Relaxed structures from a DFT study of one added water molecule (whole or as two hydroxyls) in amorphous InGaZnO4

They can include metastable forms and reference structures, such as a clean host or a free molecule. Learned potentials proposed many of the starting structures, and made any amorphous part.

A periodic cell (Ga24H2In24O97Zn24), relaxed in r2SCAN:
171
Lattice="12.9591 0 0 0 12.9591 0 0 0 12.9591" pbc="T T T"
O 7.553 0.52 0.112
O 10.447 0.619 0.229
Zn 1.197 10.174 0.194
O 3.39 5.849 0.294
In 5.438 6.111 0.348
In 10.387 2.655 0.541
Zn 11.31 9.806 0.547
Zn 8.762 8.249 0.767
In 12.027 6.919 0.925
O 0.475 0.967 1.134
O 7.666 6.72 1.134
Zn 11.874 12.748 1.132
O 9.642 4.464 1.223
O 2.795 9.714 1.156
O 12.677 10.979 1.286
O 6.635 2.563 1.544
O 10.47 8.327 1.521
O 3.503 0.014 1.563
In 2.54 4.387 1.589
In 4.367 11.058 1.61
O 6.126 9.576 1.691
O 8.925 11.46 1.681
Ga 7.11 0.838 1.909
O 3.989 2.963 2.038
Zn 1.655 12.672 2.106
O 0.82 7.02 2.203
O 5.644 5.364 2.262
Ga 7.353 10.829 2.346
O 0.646 3.995 2.438
O 6.166 12.289 2.415
O 10.98 2.508 2.592
In 2.288 8.361 2.619
Ga 5.618 3.561 2.712
Ga 3.694 1.363 2.841
O 11.461 6.005 2.913
In 12.934 2.079 3.05
Ga 7.622 6.278 2.963
O 8.472 0.969 3.138
O 4.16 7.714 3.051
Ga 12.587 10.92 3.238
Zn 9.829 12.499 3.24
O 11.705 12.555 3.162
In 10.165 4.314 3.282
Ga 0.341 5.603 3.267
O 1.445 11.208 3.312
O 1.953 1.282 3.488
O 2.867 5.267 3.536
Zn 10.611 7.867 3.599
O 8.126 4.617 3.65
Ga 4.597 6.037 3.838
O 4.232 10.734 3.801
In 5.52 9.034 3.904
O 11.896 9.379 3.92
O 7.379 10.064 3.982
O 5.064 1.336 4.099
O 6.334 6.979 4.132
O 8.794 7.345 4.069
O 5.356 4.126 4.494
Zn 5.107 12.361 4.528
O 1.934 8.855 4.638
Ga 2.437 10.803 4.889
In 7.998 1.022 5.102
O 12.946 1.757 5.136
O 0.525 5.512 5.082
O 9.365 12.078 5.176
O 10.847 4.08 5.34
Zn 7.174 4.479 5.307
Ga 1.765 1.165 5.422
O 3.063 12.619 5.353
Ga 7.516 7.67 5.536
In 2.429 4.77 5.58
O 11.276 7.242 5.576
Zn 7.997 10.729 5.635
O 4.045 6.29 5.716
In 12.889 8.918 5.744
O 2.748 2.722 5.888
Ga 11.831 5.503 5.918
O 0.613 10.941 5.852
O 6.666 12.5 5.851
In 4.864 2.536 5.992
O 6.021 8.806 6.024
O 7.065 2.643 6.059
Zn 11.436 2.334 6.165
In 3.036 8.089 6.346
O 9.591 1.488 6.536
O 8.678 8.938 6.466
O 3.342 10.171 6.548
O 7.132 6.03 6.561
Ga 10.251 8.015 6.914
Ga 9.948 12.584 6.853
O 1.399 0.359 7.234
O 1.148 7.947 7.16
Ga 5.357 6.019 7.323
O 11.41 9.389 7.271
Ga 0.155 11.879 7.309
In 3.382 12.159 7.409
O 4.825 4.209 7.504
O 4.64 1.061 7.562
O 11.568 12.799 7.602
Zn 8.185 2.441 7.682
O 2.108 5.138 7.676
O 12.174 5.512 7.707
Ga 6.197 12.955 7.662
O 4.336 7.48 7.981
In 5.414 9.424 7.987
O 8.833 11.675 8.009
O 12.353 2.506 8.084
O 5.297 11.452 8.055
O 9.652 6.855 8.194
Zn 8.661 9.766 8.369
Zn 1.208 1.796 8.509
Zn 8.102 5.729 8.452
Ga 3.356 4.226 8.637
In 0.85 6.568 8.643
O 7.27 1.029 8.685
O 8.291 3.845 8.938
Ga 12.174 4.125 8.864
O 0.202 11.064 9.01
O 6.251 6.081 9.147
Zn 11.944 9.553 9.12
O 7.102 9.078 9.187
Zn 11.626 0.964 9.256
O 2.7 2.651 9.306
O 2.797 12.421 9.413
Zn 8.588 12.911 9.588
O 9.889 1.414 9.8
O 12.339 7.722 9.813
O 4.211 9.412 9.799
O 9.997 9.286 9.862
H 6.436 2.1 9.978
In 4.039 1.292 10.07
O 10.816 4.42 10.093
O 0.459 4.732 10.117
In 4.117 7.375 10.116
Ga 9.436 3.154 10.205
O 3.921 5.117 10.205
In 10.371 7.035 10.171
Ga 1.15 12.069 10.24
O 0.313 0.79 10.343
Zn 5.944 4.581 10.342
O 2.061 7.088 10.404
Zn 7.091 7.642 10.434
O 5.258 12.722 10.546
O 5.853 2.571 10.623
O 8.499 6.404 10.792
In 3.885 11.123 10.834
Ga 9.098 10.132 11.216
O 8.248 11.815 11.165
Zn 0.553 7.729 11.416
Ga 12.111 4.804 11.618
In 2.234 5.197 11.563
O 1.838 11.014 11.553
O 2.761 0.884 11.804
O 5.514 7.58 11.773
O 8.837 3.178 11.943
Zn 6.43 12.374 11.938
In 0.879 1.896 12.219
O 6.558 4.706 12.231
O 10.802 6.154 12.182
O 7.974 9.053 12.195
O 12.048 3.079 12.273
O 10.331 10.909 12.333
Zn 6.942 2.743 12.527
O 0.396 5.925 12.49
In 8.665 5.338 12.597
O 5.15 10.956 12.552
H 3.192 0.743 12.669
O 2.07 3.488 12.675
Zn 6.047 9.242 12.688
O 12.826 8.702 12.842
Ga 9.153 12.329 12.916

A periodic cell (Ga24H2In24O97Zn24), relaxed in HSE06:
171
Lattice="12.9591 0 0 0 12.9591 0 0 0 12.9591" pbc="T T T"
O 7.538 0.532 0.114
Zn 1.208 10.168 0.18
O 10.431 0.626 0.254
O 3.408 5.828 0.272
In 5.446 6.096 0.33
In 10.399 2.658 0.54
Zn 11.332 9.815 0.523
Zn 8.777 8.241 0.762
In 12.05 6.934 0.914
O 7.684 6.714 1.135
O 0.457 0.982 1.159
O 9.638 4.448 1.215
O 2.779 9.72 1.189
Zn 11.862 12.756 1.163
O 12.694 10.983 1.281
O 10.495 8.328 1.5
O 3.48 0.005 1.557
O 6.637 2.568 1.559
In 2.557 4.394 1.577
In 4.351 11.056 1.609
O 6.089 9.583 1.691
O 8.885 11.458 1.669
Ga 7.105 0.841 1.914
O 3.989 2.963 2.015
Zn 1.639 12.679 2.138
O 5.632 5.378 2.249
O 0.829 7.041 2.207
Ga 7.314 10.835 2.332
O 0.674 4.017 2.425
O 6.143 12.298 2.387
O 11.012 2.535 2.581
In 2.288 8.376 2.647
Ga 5.604 3.577 2.693
Ga 3.691 1.365 2.818
O 11.475 6.004 2.891
Ga 7.636 6.302 2.965
In 0 2.124 3.051
O 4.147 7.732 3.088
O 8.453 0.946 3.155
Ga 12.579 10.899 3.228
Zn 9.791 12.451 3.249
O 11.662 12.501 3.161
In 10.181 4.322 3.267
Ga 0.353 5.617 3.255
O 1.423 11.217 3.342
O 1.961 1.298 3.484
O 2.885 5.26 3.531
Zn 10.622 7.863 3.593
O 8.163 4.657 3.652
Ga 4.599 6.05 3.837
O 4.226 10.739 3.801
In 5.511 9.048 3.912
O 11.913 9.364 3.935
O 7.359 10.073 3.964
O 5.044 1.332 4.082
O 6.335 6.989 4.122
O 8.79 7.383 4.061
O 5.368 4.126 4.475
Zn 5.087 12.368 4.537
O 1.936 8.863 4.656
Ga 2.424 10.805 4.91
In 8.002 1.005 5.113
O 12.955 1.752 5.119
O 0.537 5.501 5.065
O 9.358 12.059 5.194
O 10.871 4.077 5.32
Zn 7.182 4.473 5.286
Ga 1.774 1.177 5.419
O 3.044 12.614 5.361
Ga 7.513 7.676 5.53
In 2.439 4.783 5.575
O 11.279 7.226 5.58
Zn 7.996 10.706 5.62
O 4.038 6.304 5.718
In 12.892 8.92 5.761
O 6.67 12.493 5.843
O 2.755 2.741 5.864
Ga 11.849 5.494 5.909
O 0.623 10.922 5.894
In 4.866 2.54 5.959
O 7.07 2.636 6.038
O 6.034 8.826 6.022
Zn 11.445 2.328 6.157
In 3.04 8.101 6.357
O 9.589 1.47 6.529
O 7.13 6.034 6.545
O 8.685 8.922 6.474
O 3.346 10.176 6.562
Ga 10.256 7.994 6.914
Ga 9.949 12.573 6.86
O 1.402 0.367 7.238
O 1.157 7.926 7.152
Ga 5.364 6.019 7.321
O 11.414 9.361 7.277
Ga 0.163 11.891 7.324
In 3.386 12.179 7.414
O 4.646 1.05 7.472
O 4.824 4.216 7.484
Ga 6.184 0.001 7.64
O 11.571 12.8 7.594
Zn 8.168 2.422 7.677
O 2.114 5.128 7.673
O 12.189 5.495 7.697
O 4.357 7.485 7.981
In 5.418 9.436 7.986
O 8.856 11.666 8.028
O 12.363 2.507 8.094
O 5.29 11.46 8.065
O 9.657 6.855 8.211
Zn 8.115 5.707 8.417
Zn 8.665 9.755 8.377
Zn 1.216 1.788 8.532
Ga 3.367 4.22 8.624
In 0.851 6.556 8.631
O 7.254 1.016 8.68
O 8.331 3.834 8.915
Ga 12.178 4.124 8.866
O 0.19 11.081 9.026
O 6.276 6.061 9.136
Zn 11.938 9.555 9.121
O 7.094 9.073 9.181
Zn 11.628 0.963 9.254
O 2.732 2.64 9.302
O 2.797 12.44 9.419
Zn 8.582 12.909 9.587
O 9.892 1.405 9.809
O 12.332 7.711 9.799
O 4.213 9.412 9.793
O 9.99 9.287 9.886
H 6.399 2.09 9.98
O 10.831 4.402 10.098
O 0.461 4.738 10.115
In 4.103 7.384 10.107
In 4 1.303 10.177
Ga 9.447 3.146 10.202
O 3.919 5.124 10.19
In 10.366 7.049 10.181
Ga 1.154 12.077 10.247
O 0.319 0.796 10.362
Zn 5.932 4.582 10.351
O 2.062 7.078 10.386
Zn 7.081 7.618 10.41
O 5.833 2.567 10.629
O 5.223 12.737 10.581
O 8.514 6.429 10.833
In 3.887 11.117 10.819
Ga 9.09 10.14 11.234
O 8.241 11.82 11.178
Zn 0.54 7.707 11.395
O 1.856 11.016 11.543
Ga 12.117 4.808 11.616
In 2.238 5.199 11.554
O 5.503 7.566 11.761
O 2.729 0.887 11.866
O 8.847 3.183 11.936
Zn 6.42 12.354 11.95
O 6.57 4.702 12.232
O 10.822 6.155 12.177
O 7.971 9.075 12.22
In 0.862 1.907 12.253
O 12.052 3.09 12.285
O 10.323 10.923 12.34
Zn 6.963 2.737 12.538
O 0.406 5.928 12.485
O 5.128 10.941 12.547
In 8.675 5.331 12.6
H 3.145 0.693 12.725
O 2.059 3.499 12.663
Zn 6.041 9.232 12.687
O 12.839 8.703 12.82
Ga 9.141 12.341 12.921

A periodic cell (Ga24H2In24O97Zn24), relaxed in r2SCAN:
171
Lattice="12.9591 0 0 0 12.9591 0 0 0 12.9591" pbc="T T T"
O 7.505 0.457 0.128
H 2.986 0.475 0.197
Zn 1.114 10.16 0.226
O 10.377 0.622 0.261
O 3.328 5.869 0.328
In 5.372 6.216 0.405
Zn 11.212 9.826 0.522
In 10.29 2.667 0.576
Zn 8.709 8.309 0.799
In 11.965 6.926 0.959
O 0.421 0.969 1.2
O 7.63 6.789 1.205
O 2.718 9.71 1.18
Zn 11.813 12.764 1.159
O 9.616 4.503 1.267
O 12.587 10.976 1.302
O 6.593 2.574 1.515
In 2.494 4.394 1.608
O 10.42 8.352 1.558
In 4.306 11.033 1.59
O 3.415 12.946 1.642
O 6.029 9.595 1.655
O 8.886 11.412 1.677
Ga 7.041 0.843 1.886
O 3.94 2.964 2.054
O 0.766 7.039 2.24
Zn 1.561 12.668 2.223
O 5.576 5.385 2.281
Ga 7.284 10.823 2.307
O 6.101 12.286 2.413
O 0.6 4.003 2.461
O 10.918 2.509 2.626
Ga 5.585 3.581 2.678
In 2.241 8.37 2.66
Ga 3.627 1.384 2.878
O 11.423 6.017 2.955
Ga 7.606 6.299 3.005
O 8.422 0.949 3.1
In 12.873 2.099 3.096
O 4.114 7.708 3.068
Ga 12.504 10.898 3.242
Zn 9.777 12.476 3.203
O 11.654 12.549 3.188
In 10.132 4.324 3.322
Ga 0.307 5.613 3.301
O 1.365 11.171 3.366
O 1.899 1.283 3.54
O 2.815 5.263 3.569
Zn 10.574 7.861 3.636
O 8.086 4.618 3.665
O 4.168 10.714 3.798
Ga 4.552 6.03 3.862
In 5.474 9.028 3.918
O 7.355 10.004 3.916
O 11.84 9.378 3.978
O 5.023 1.32 4.092
O 8.771 7.324 4.144
O 6.292 6.98 4.156
O 5.333 4.122 4.479
Zn 5.054 12.345 4.465
O 1.907 8.854 4.689
Ga 2.401 10.792 4.934
In 7.995 1.033 5.064
O 0.483 5.5 5.117
O 12.898 1.752 5.173
O 9.362 12.068 5.158
Zn 7.144 4.478 5.322
O 10.817 4.061 5.383
O 3.021 12.6 5.392
Ga 1.714 1.169 5.483
Zn 8.064 10.655 5.528
In 2.381 4.765 5.622
O 11.259 7.231 5.618
Ga 7.461 7.656 5.572
O 4.01 6.268 5.75
O 6.674 12.408 5.713
In 12.854 8.92 5.792
In 4.836 2.557 5.929
O 2.729 2.718 5.889
O 7.032 2.619 6.042
Ga 11.793 5.487 5.967
O 5.988 8.821 6.036
O 0.631 10.917 5.956
Zn 11.42 2.323 6.245
In 3.001 8.07 6.381
O 9.527 1.475 6.548
O 8.639 8.943 6.476
O 7.084 6.018 6.577
O 3.392 10.151 6.589
Ga 10.211 8.014 6.928
Ga 9.896 12.58 6.851
O 1.115 7.933 7.197
O 1.361 0.379 7.276
O 11.349 9.407 7.277
O 4.73 0.991 7.413
Ga 5.322 6.001 7.376
Ga 0.107 11.907 7.356
O 4.809 4.178 7.539
In 3.34 12.146 7.453
Ga 6.3 12.775 7.482
O 11.507 12.83 7.597
Zn 8.103 2.411 7.699
O 2.071 5.109 7.721
O 12.146 5.475 7.754
O 4.297 7.475 8.012
In 5.332 9.444 7.99
O 8.678 11.728 7.967
O 12.426 2.467 8.152
O 9.61 6.858 8.2
O 5.278 11.494 8.215
Zn 8.076 5.709 8.444
Zn 8.573 9.79 8.354
O 7.093 0.975 8.658
Zn 1.367 1.698 8.712
Ga 3.327 4.217 8.692
In 0.802 6.554 8.678
O 8.386 3.847 8.853
Ga 12.176 4.082 8.911
Zn 11.834 9.554 9.143
O 0.017 11.101 9.06
O 6.243 6.092 9.154
O 7.027 9.103 9.196
Zn 11.605 0.995 9.273
O 2.978 2.527 9.3
O 2.649 12.302 9.392
In 4.949 1.598 9.481
Zn 8.515 0.003 9.595
O 9.836 1.418 9.798
O 12.265 7.725 9.824
O 9.9 9.308 9.842
O 4.141 9.46 9.806
O 10.81 4.4 10.134
In 4.015 7.436 10.146
Ga 9.379 3.168 10.235
O 0.453 4.703 10.167
O 3.854 5.202 10.217
In 10.313 7.029 10.183
Ga 1.045 12.016 10.275
O 0.31 0.804 10.414
Zn 5.903 4.685 10.435
O 1.971 7.12 10.435
Zn 7.026 7.632 10.411
O 5.959 2.815 10.741
O 8.453 6.429 10.815
In 3.783 11.193 10.812
O 4.843 0.105 10.876
O 8.114 11.83 11.121
Ga 8.986 10.156 11.184
Zn 0.465 7.739 11.439
In 2.189 5.21 11.593
O 1.74 10.962 11.574
H 3.454 0.755 11.675
Ga 12.057 4.804 11.657
O 5.44 7.623 11.768
Zn 6.311 12.466 11.893
O 8.797 3.226 11.975
O 2.637 0.671 12.232
O 10.752 6.168 12.209
O 7.915 9.083 12.218
In 0.793 1.918 12.292
O 11.983 3.09 12.344
O 6.548 4.865 12.335
O 10.241 10.932 12.29
Zn 6.809 2.844 12.483
O 0.343 5.926 12.526
O 5.073 10.991 12.505
Zn 5.989 9.296 12.629
O 2.04 3.473 12.682
In 8.623 5.387 12.65
O 12.731 8.705 12.863
Ga 9.081 12.329 12.919

A periodic cell (Ga24H2In24O97Zn24), relaxed in HSE06:
171
Lattice="12.9591 0 0 0 12.9591 0 0 0 12.9591" pbc="T T T"
O 7.485 0.455 0.135
H 2.986 0.475 0.216
Zn 1.122 10.154 0.22
O 10.36 0.625 0.287
O 3.339 5.846 0.306
In 5.375 6.188 0.379
Zn 11.234 9.83 0.512
In 10.31 2.666 0.566
Zn 8.719 8.295 0.793
In 11.984 6.936 0.946
O 0.415 0.979 1.209
O 7.649 6.773 1.205
O 2.703 9.715 1.215
Zn 11.808 12.772 1.183
O 9.613 4.479 1.255
O 12.601 10.978 1.305
O 6.579 2.576 1.518
O 10.44 8.346 1.537
In 2.507 4.397 1.596
In 4.29 11.03 1.598
O 6.002 9.611 1.664
O 8.848 11.421 1.684
O 3.406 12.937 1.653
Ga 7.039 0.852 1.892
O 3.929 2.958 2.043
O 0.771 7.052 2.242
Zn 1.553 12.673 2.243
O 5.553 5.393 2.263
Ga 7.249 10.837 2.313
O 6.085 12.305 2.415
O 0.626 4.016 2.451
O 10.952 2.529 2.609
Ga 5.564 3.593 2.66
In 2.239 8.373 2.684
Ga 3.622 1.384 2.874
O 11.434 6.011 2.932
Ga 7.625 6.323 3.007
O 8.404 0.952 3.121
In 12.897 2.131 3.095
O 4.101 7.726 3.108
Ga 12.498 10.888 3.241
Zn 9.747 12.46 3.213
O 11.622 12.515 3.187
In 10.148 4.323 3.303
Ga 0.315 5.619 3.287
O 1.345 11.187 3.397
O 1.901 1.292 3.542
O 2.829 5.258 3.562
Zn 10.588 7.856 3.63
O 8.125 4.658 3.67
O 4.163 10.719 3.803
Ga 4.553 6.039 3.857
In 5.461 9.038 3.938
O 7.321 10.028 3.924
O 11.85 9.372 3.994
O 4.997 1.324 4.101
O 6.295 6.985 4.142
O 8.764 7.371 4.134
O 5.34 4.119 4.462
Zn 5.059 12.349 4.461
O 1.9 8.858 4.698
Ga 2.392 10.792 4.945
In 7.991 1.029 5.077
O 0.493 5.488 5.098
O 12.908 1.754 5.158
O 9.354 12.06 5.171
Zn 7.143 4.472 5.298
O 10.837 4.06 5.36
O 3.009 12.598 5.408
Ga 1.721 1.177 5.485
Zn 8.088 10.631 5.524
In 2.39 4.775 5.613
O 11.258 7.216 5.619
Ga 7.457 7.658 5.566
O 4.003 6.28 5.747
O 6.671 12.434 5.72
In 12.855 8.926 5.806
In 4.835 2.562 5.922
O 2.736 2.733 5.875
O 7.025 2.617 6.037
Ga 11.81 5.48 5.955
O 5.992 8.816 6.04
O 0.641 10.903 5.996
Zn 11.427 2.321 6.234
In 3 8.072 6.385
O 9.518 1.467 6.541
O 8.645 8.925 6.486
O 7.085 6.019 6.561
O 3.389 10.14 6.588
Ga 10.216 7.992 6.929
Ga 9.895 12.58 6.855
O 1.118 7.916 7.185
O 1.363 0.389 7.28
O 11.351 9.379 7.284
O 4.718 1.006 7.426
Ga 5.33 6.007 7.372
Ga 0.112 11.921 7.367
In 3.334 12.135 7.449
O 4.805 4.193 7.523
Ga 6.27 12.793 7.475
O 11.513 12.843 7.577
Zn 8.087 2.398 7.702
O 2.073 5.113 7.71
O 12.156 5.466 7.741
O 4.309 7.477 8.014
In 5.34 9.441 7.993
O 8.718 11.712 7.983
O 12.426 2.475 8.159
O 9.613 6.86 8.22
O 5.268 11.486 8.179
Zn 8.089 5.688 8.412
Zn 8.582 9.777 8.366
O 7.089 0.958 8.655
Zn 1.365 1.708 8.716
Ga 3.33 4.226 8.677
In 0.801 6.55 8.666
O 8.41 3.835 8.844
Ga 12.178 4.089 8.911
O 6.268 6.076 9.142
Zn 11.825 9.558 9.145
O 12.952 11.125 9.075
O 7.022 9.098 9.192
Zn 11.61 0.996 9.268
O 2.984 2.54 9.286
O 2.645 12.269 9.377
In 4.925 1.588 9.494
Zn 8.518 12.949 9.59
O 9.841 1.407 9.804
O 12.256 7.717 9.814
O 4.151 9.457 9.807
O 9.895 9.31 9.871
O 10.822 4.381 10.138
In 4.003 7.442 10.14
Ga 9.392 3.156 10.23
O 0.453 4.715 10.161
O 3.851 5.211 10.203
In 10.309 7.044 10.197
Ga 1.047 12.022 10.275
O 0.325 0.81 10.425
Zn 5.895 4.676 10.428
O 1.973 7.113 10.416
Zn 7.018 7.615 10.398
O 5.944 2.804 10.732
In 3.774 11.181 10.808
O 4.825 0.091 10.873
O 8.469 6.462 10.863
O 8.11 11.834 11.134
Ga 8.979 10.163 11.207
Zn 0.453 7.714 11.422
In 2.192 5.208 11.581
O 1.749 10.98 11.576
H 3.461 0.732 11.694
Ga 12.066 4.801 11.654
O 5.426 7.612 11.764
Zn 6.295 12.448 11.899
O 8.807 3.223 11.966
O 10.774 6.162 12.205
O 7.906 9.106 12.243
O 2.65 0.69 12.257
In 0.8 1.919 12.307
O 11.998 3.09 12.345
O 6.562 4.859 12.323
O 10.227 10.939 12.312
Zn 6.819 2.837 12.471
O 0.353 5.926 12.52
O 5.047 10.982 12.507
Zn 5.978 9.289 12.638
O 2.029 3.482 12.672
In 8.631 5.372 12.652
O 12.744 8.704 12.845
Ga 9.067 12.335 12.933
